Crystal record: Pb3InO (Pm-3m)

Pb3InO was modelled from Ba3InO (Pm-3m; itself a constructed crystal) by replacing Ba by Pb.

How was it computed?
Our DFT code relaxed the cell in PBEsol, with our DFT code's soft PAW datasets, plane waves to 420 eV, Gaussian smearing of 0.1 eV. That geometry also served for PBEsol+SOC (VASP). A copy was also relaxed with the hybrid HSE06 (our DFT code).

Computing times, on virtual CPUs of a shared AMD EPYC server
Method | k-points | One run
PBEsol (our DFT code) | 8×8×8 | 16 s on 1 CPU
PBEsol+SOC (VASP) | 8×8×8 | not given
v2-sregTM (VASP) | 8×8×8 | not given
r2SCAN (our DFT code) | 8×8×8 | 16 s on 1 CPU
HSE06 (our DFT code) | 7×7×7 | 26 s on 4 CPUs
One run is the wall time to compute the 5-atom cell from scratch, at fixed geometry with those k-points, plus any analysis of its bands, orbitals and charges, which differs between methods.

A machine-learned potential finds that this structure, once disturbed, distorts and gains at least 13 meV per atom. PBEsol: This metal's shear constants change too much with the k-mesh or smearing to give. HSE06 tends to make a metal's bands too wide and its moments too large, so a GGA is often nearer to measurement. The density of states is a broadened average over interpolated bands, and can be 20% or more from the value at the Fermi level itself.

Where are the atoms?
The crystal is cubic (Pm-3m). Its primitive cell in extended XYZ format, in Å:
5
Lattice="4.9854 0 0 0 4.9854 0 0 0 4.9854" pbc="T T T"
O 2.493 2.493 2.493
In 0 0 0
Pb 0 2.493 2.493
Pb 2.493 0 2.493
Pb 2.493 2.493 0

What is known of its stability?
At 0 K, PBEsol finds no imaginary vibration at the zone centre, though r2SCAN in our DFT code finds it unstable, with imaginary vibration at the zone centre (down to 60i cm⁻¹).

What does the calculation predict?
Property | Method and value
Formation energy (eV/atom) | PBEsol gives −0.301, HSE06 gives −0.221
Volume per atom (Å³) | PBEsol gives 24.78, HSE06 gives 25.30
Bulk modulus (GPa) | PBEsol gives 60, HSE06 gives 58
Density of states at E_F (states/eV per atom) | PBEsol gives 0.33, HSE06 gives 0.31, PBEsol+SOC gives 0.41

It has no band gap in PBEsol. It has none in HSE06 either. The machine-learned potential SevenNet-0 disagrees on the volume per atom, giving 27.35 Å³.